Relaxed crystal structures

PtBe4Al (P63mc), relaxed in r2SCAN:
{"group": "P6_3mc", "cell": {"a": 4.355, "c": 7.214}, "sites": [["Pt", "2b", "1/3", "2/3", 0.063], ["Al", "2b", "1/3", "2/3", 0.4467], ["Be", "2a", 0, 0, 0.0028], ["Be", "6c", 0.8344, 0.1656, 0.251]]}

PtBe3Al2 (R3m), relaxed in r2SCAN:
{"group": "R3m", "cell": {"a": 4.504, "c": 11.644}, "sites": [["Pt", "3a", 0, 0, 0.008], ["Al", "3a", 0, 0, 0.2455], ["Al", "3a", 0, 0, 0.6335], ["Be", "9b", 0.5003, 0.4997, 0.133]]}

PtBe2Al (Fm-3m), relaxed in r2SCAN:
{"group": "Fm-3m", "cell": {"a": 5.642}, "sites": [["Pt", "4a", 0, 0, 0], ["Al", "4b", 0.5, 0.5, 0.5], ["Be", "8c", 0.25, 0.25, 0.25]]}

PtBe4Al (R-3m), relaxed in r2SCAN:
{"group": "R-3m", "cell": {"a": 4.358, "c": 21.703}, "sites": [["Pt", "6c", 0, 0, 0.0668], ["Al", "6c", 0, 0, 0.4361], ["Be", "6c", 0, 0, 0.2494], ["Be", "9e", 0.5, 0, 0], ["Be", "9d", 0.5, 0, 0.5]]}

PtBe4Al (P-6m2), relaxed in r2SCAN:
{"group": "P-6m2", "cell": {"a": 4.42, "c": 3.898}, "sites": [["Al", "1a", 0, 0, 0], ["Pt", "1c", "1/3", "2/3", 0], ["Be", "1e", "2/3", "1/3", 0], ["Be", "3k", 0.5013, 0.4987, 0.5]]}

PtBe4Al (P-6m2), relaxed in r2SCAN:
{"group": "P-6m2", "cell": {"a": 4.399, "c": 7.867}, "sites": [["Al", "2g", 0, 0, 0.1935], ["Pt", "2h", "1/3", "2/3", 0.2574], ["Be", "2i", "2/3", "1/3", 0.2569], ["Be", "3j", 0.5007, 0.4993, 0], ["Be", "3k", 0.5006, 0.4994, 0.5]]}
